Relaxed structures from a DFT study of these cases:
- Os (P63/mmc)
- pseudomorphic Os on Au(100)

They can include metastable forms and reference structures, such as a clean host or a free molecule. Learned potentials proposed many of the starting structures, and made any amorphous part.

Whole layers (Au9Os, net moment 2.2 μB), relaxed in r2SCAN+rVV10 with the first 2 atoms held:
10
Lattice="2.8996 0 0 0 2.8996 0 0 0 38.4" pbc="T T F"
Au 0 0 2
Au 1.45 1.45 4.05
Au 0 0 6.1
Au 1.45 1.45 8.156
Au 0 0 10.21
Au 1.45 1.45 12.266
Au 0 0 14.319
Au 1.45 1.45 16.378
Au 0 0 18.447
Os 1.45 1.45 20.341

Whole layers (Au9Os, net moment 0.6 μB), relaxed in PBEsol with the first 2 atoms held:
10
Lattice="2.8872 0 0 0 2.8872 0 0 0 38.236" pbc="T T F"
Au 0 0 1.991
Au 1.444 1.444 4.033
Au 0 0 6.071
Au 1.444 1.444 8.115
Au 0 0 10.158
Au 1.444 1.444 12.203
Au 0 0 14.246
Au 1.444 1.444 16.294
Au 0 0 18.353
Os 1.444 1.444 20.194

Whole layers (Au9Os, net moment 0.9 μB), relaxed in rev-vdW-DF2 with the first 2 atoms held:
10
Lattice="2.9225 0 0 0 2.9225 0 0 0 38.7026" pbc="T T F"
Au 0 0 2.016
Au 1.461 1.461 4.082
Au 0 0 6.147
Au 1.461 1.461 8.218
Au 0 0 10.288
Au 1.461 1.461 12.359
Au 0 0 14.429
Au 1.461 1.461 16.503
Au 0 0 18.585
Os 1.461 1.461 20.445

Whole layers (Au9Os, net moment 1.9 μB), relaxed in RPBE with the first 2 atoms held:
10
Lattice="2.9686 0 0 0 2.9686 0 0 0 39.3132" pbc="T T F"
Au 0 0 2.048
Au 1.484 1.484 4.147
Au 0 0 6.243
Au 1.484 1.484 8.347
Au 0 0 10.449
Au 1.484 1.484 12.553
Au 0 0 14.654
Au 1.484 1.484 16.761
Au 0 0 18.876
Os 1.484 1.484 20.751

Whole layers (Au9Os2, net moment 0.6 μB), relaxed in r2SCAN+rVV10 with the first 2 atoms held:
11
Lattice="2.8996 0 0 0 2.8996 0 0 0 38.4" pbc="T T F"
Au 0 0 2
Au 1.45 1.45 4.05
Au 0 0 6.101
Au 1.45 1.45 8.156
Au 0 0 10.211
Au 1.45 1.45 12.264
Au 0 0 14.317
Au 1.45 1.45 16.371
Au 0 0 18.436
Os 1.45 1.45 20.515
Os 0 0 21.994

Whole layers (Au9Os2), relaxed in PBEsol with the first 2 atoms held:
11
Lattice="2.8872 0 0 0 2.8872 0 0 0 38.236" pbc="T T F"
Au 0 0 1.991
Au 1.444 1.444 4.033
Au 0 0 6.072
Au 1.444 1.444 8.116
Au 0 0 10.16
Au 1.444 1.444 12.204
Au 0 0 14.246
Au 1.444 1.444 16.289
Au 0 0 18.347
Os 1.444 1.444 20.414
Os 0 0 21.904

Whole layers (Au9Os2), relaxed in rev-vdW-DF2 with the first 2 atoms held:
11
Lattice="2.9225 0 0 0 2.9225 0 0 0 38.7026" pbc="T T F"
Au 0 0 2.016
Au 1.461 1.461 4.082
Au 0 0 6.148
Au 1.461 1.461 8.217
Au 0 0 10.288
Au 1.461 1.461 12.357
Au 0 0 14.426
Au 1.461 1.461 16.496
Au 0 0 18.58
Os 1.461 1.461 20.667
Os 0 0 22.15

Whole layers (Au9Os2), relaxed in RPBE with the first 2 atoms held:
11
Lattice="2.9686 0 0 0 2.9686 0 0 0 39.3132" pbc="T T F"
Au 0 0 2.048
Au 1.484 1.484 4.147
Au 0 0 6.246
Au 1.484 1.484 8.35
Au 0 0 10.455
Au 1.484 1.484 12.559
Au 0 0 14.661
Au 1.484 1.484 16.765
Au 0 0 18.886
Os 1.484 1.484 21
Os 0 0 22.458

Whole layers (Au9Os3, net moment 0.8 μB), relaxed in r2SCAN+rVV10 with the first 2 atoms held:
12
Lattice="2.8996 0 0 0 2.8996 0 0 0 38.4" pbc="T T F"
Au 0 0 2
Au 1.45 1.45 4.05
Au 0 0 6.099
Au 1.45 1.45 8.153
Au 0 0 10.206
Au 1.45 1.45 12.259
Au 0 0 14.312
Au 1.45 1.45 16.362
Au 0 0 18.412
Os 1.45 1.45 20.379
Os 0 0 22.108
Os 1.45 1.45 23.781

Whole layers (Au9Os3), relaxed in PBEsol with the first 2 atoms held:
12
Lattice="2.8872 0 0 0 2.8872 0 0 0 38.236" pbc="T T F"
Au 0 0 1.991
Au 1.444 1.444 4.033
Au 0 0 6.072
Au 1.444 1.444 8.116
Au 0 0 10.159
Au 1.444 1.444 12.204
Au 0.001 0.001 14.247
Au 1.444 1.444 16.289
Au 0.001 0.001 18.333
Os 1.445 1.445 20.281
Os 0.001 0.001 22.041
Os 1.445 1.445 23.712

Whole layers (Au9Os3), relaxed in rev-vdW-DF2 with the first 2 atoms held:
12
Lattice="2.9225 0 0 0 2.9225 0 0 0 38.7026" pbc="T T F"
Au 0 0 2.016
Au 1.461 1.461 4.082
Au 0 0 6.146
Au 1.461 1.461 8.216
Au 0 0 10.285
Au 1.461 1.461 12.354
Au 0 0 14.423
Au 1.461 1.461 16.49
Au 0 0 18.559
Os 1.461 1.461 20.525
Os 0 0 22.283
Os 1.461 1.461 23.958

Whole layers (Au9Os3, net moment 0.7 μB), relaxed in RPBE with the first 2 atoms held:
12
Lattice="2.9686 0 0 0 2.9686 0 0 0 39.3132" pbc="T T F"
Au 0 0 2.048
Au 1.484 1.484 4.147
Au 0 0 6.243
Au 1.484 1.484 8.347
Au 0 0 10.45
Au 1.484 1.484 12.553
Au 0 0 14.656
Au 1.484 1.484 16.756
Au 0 0 18.858
Os 1.484 1.484 20.845
Os 0 0 22.589
Os 1.484 1.484 24.242

Whole layers (Au9Os, net moment 1.4 μB), relaxed in r2SCAN+rVV10 with the first 2 atoms held:
10
Lattice="2.8996 0 0 0 2.8996 0 0 0 38.4" pbc="T T F"
Au 0 0 2
Au 1.45 1.45 4.05
Au 0 0 6.098
Au 1.45 1.45 8.152
Au 0 0 10.203
Au 1.45 1.45 12.256
Au 0 0 14.312
Au 1.45 1.45 16.366
Os 0 0 18.265
Au 1.45 1.45 20.104

Whole layers (Au9Os), relaxed in PBEsol with the first 2 atoms held:
10
Lattice="2.8872 0 0 0 2.8872 0 0 0 38.236" pbc="T T F"
Au 0 0 1.991
Au 1.444 1.444 4.033
Au 0 0 6.07
Au 1.444 1.444 8.115
Au 0 0 10.155
Au 1.444 1.444 12.201
Au 0 0 14.247
Au 1.444 1.444 16.296
Os 0 0 18.181
Au 1.444 1.444 19.998

Whole layers (Au9Os), relaxed in rev-vdW-DF2 with the first 2 atoms held:
10
Lattice="2.9225 0 0 0 2.9225 0 0 0 38.7026" pbc="T T F"
Au 0 0 2.016
Au 1.461 1.461 4.082
Au 0 0 6.144
Au 1.461 1.461 8.216
Au 0 0 10.281
Au 1.461 1.461 12.353
Au 0 0 14.424
Au 1.461 1.461 16.493
Os 0 0 18.388
Au 1.461 1.461 20.22

Whole layers (Au9Os, net moment 0.9 μB), relaxed in RPBE with the first 2 atoms held:
10
Lattice="2.9686 0 0 0 2.9686 0 0 0 39.3132" pbc="T T F"
Au 0 0 2.048
Au 1.484 1.484 4.147
Au 0 0 6.241
Au 1.484 1.484 8.346
Au 0 0 10.444
Au 1.484 1.484 12.548
Au 0 0 14.654
Au 1.484 1.484 16.757
Os 0 0 18.655
Au 1.484 1.484 20.485
